Relaxed surfaces of Cs3Zn3PAs2 (Cmcm)

Miller indices refer to the conventional cell with roughly a = 12.8 Å, b = 7.4 Å, c = 11.3 Å. A slab's termination, or an adsorbate's site, needn't be the most stable one. Unless it was free, the lattice is the bulk crystal's, which may come from another functional.

A (001) slab (8 As, 12 Cs, 4 P and 12 Zn atoms), relaxed in r2SCAN with the first 6 atoms held:
36
Lattice="7.268 0 0 0.0095 12.5831 0 0 0 28.1588" pbc="T T F"
Cs 0 0 14.079
Cs 3.644 2.102 14.079
Cs 7.263 4.19 14.079
Cs 3.639 6.292 14.079
Cs 0.015 8.393 14.079
Cs 3.634 10.481 14.079
Cs 3.69 1.716 8.492
Cs 7.242 4.246 8.472
Cs 0.006 8.752 8.515
As 1.235 2.09 11.015
Zn 2.527 4.238 11.026
P 4.869 4.168 11.046
As 1.216 6.316 11.011
Zn 6.057 2.107 11.131
Zn 5.986 6.254 11.086
Zn 2.454 8.459 11.092
Zn 2.358 12.457 11.129
As 4.871 8.406 11.195
Zn 6.116 10.535 11.195
P 1.208 10.458 11.291
As 4.835 12.58 11.269
P 6.079 2.084 16.835
As 2.437 4.217 16.923
Zn 4.837 0.102 17.026
Zn 1.177 2.17 16.998
Zn 4.905 4.082 16.991
As 6.049 6.269 16.972
As 2.398 0.006 17.135
Zn 1.198 6.357 17.083
P 2.441 8.37 17.119
Zn 4.821 8.363 17.06
Zn 1.217 10.387 17.121
As 6.051 10.504 17.145
Cs 7.191 0.449 19.652
Cs 3.663 5.984 19.656
Cs 3.618 10.415 19.686

A (111) slab (16 As, 24 Cs, 8 P and 24 Zn atoms), relaxed in r2SCAN with the first 26 atoms held:
72
Lattice="13.8407 0 0 3.8116 14.0176 0 0 0 27.4847" pbc="T T F"
Cs 3.104 6.683 11.875
Cs 5.01 13.692 11.875
As 11.892 1.784 12.345
As 13.798 8.793 12.345
Zn 13.125 6.43 12.399
Zn 15.031 13.439 12.399
Cs 8.113 1.557 12.809
Cs 10.019 8.566 12.809
Zn 5.007 3.693 13.218
Zn 6.913 10.702 13.218
As 4.335 1.331 13.272
As 6.241 8.34 13.272
Cs 1.188 3.441 13.742
Cs 3.094 10.449 13.742
Zn 11.273 3.278 14.197
P 11.89 5.549 14.197
Zn 13.178 10.287 14.197
P 13.796 12.558 14.197
Cs 8.116 5.32 14.651
Cs 10.022 12.329 14.651
As 4.334 5.095 15.121
As 6.24 12.103 15.121
Zn 3.045 0.463 15.175
Zn 4.951 7.472 15.175
Cs 13.125 0.195 15.585
Cs 15.031 7.203 15.585
Cs 11.572 8.05 7.996
Cs 7.089 13.22 8.094
P 15.232 8.442 8.303
Cs 9.968 1.019 8.603
P 14.007 1.239 8.582
Cs 2.85 3.49 8.923
Cs 4.598 9.549 9.027
Zn 14.535 6.613 9.262
Zn 16.763 13.454 9.263
As 6.252 0.745 9.391
As 8.158 7.763 9.38
Zn 6.265 2.897 10.196
Zn 8.164 9.893 10.205
Zn 14.83 9.535 10.278
Zn 13.169 2.474 10.369
As 15.558 11.94 10.524
As 13.71 4.91 10.582
Cs 10.031 4.816 10.804
Cs 11.88 11.723 10.79
Zn 4.971 0.025 11.343
Zn 6.861 7.015 11.308
P 8.076 11.74 11.443
P 6.24 4.699 11.489
As 10.064 2.141 16.02
As 11.915 9.172 15.978
Zn 11.265 6.749 16.107
Zn 13.159 13.739 16.085
Cs 6.205 2.159 16.686
Cs 8.043 9.059 16.672
P 2.526 1.951 16.918
P 4.361 8.982 16.858
Zn 3.27 4.239 17.141
Zn 4.957 11.298 17.055
Zn 9.922 4.031 17.336
Zn 11.832 11.018 17.345
As 9.985 6.178 18.096
As 11.863 13.189 18.074
Zn 1.412 0.494 18.173
Zn 3.675 7.316 18.158
Cs 13.502 4.293 18.391
Cs 15.27 10.312 18.559
As 4.175 12.625 18.949
Cs 8.159 12.852 18.864
As 2.928 5.434 19.196
Cs 11.009 0.654 19.416
Cs 6.625 5.788 19.546
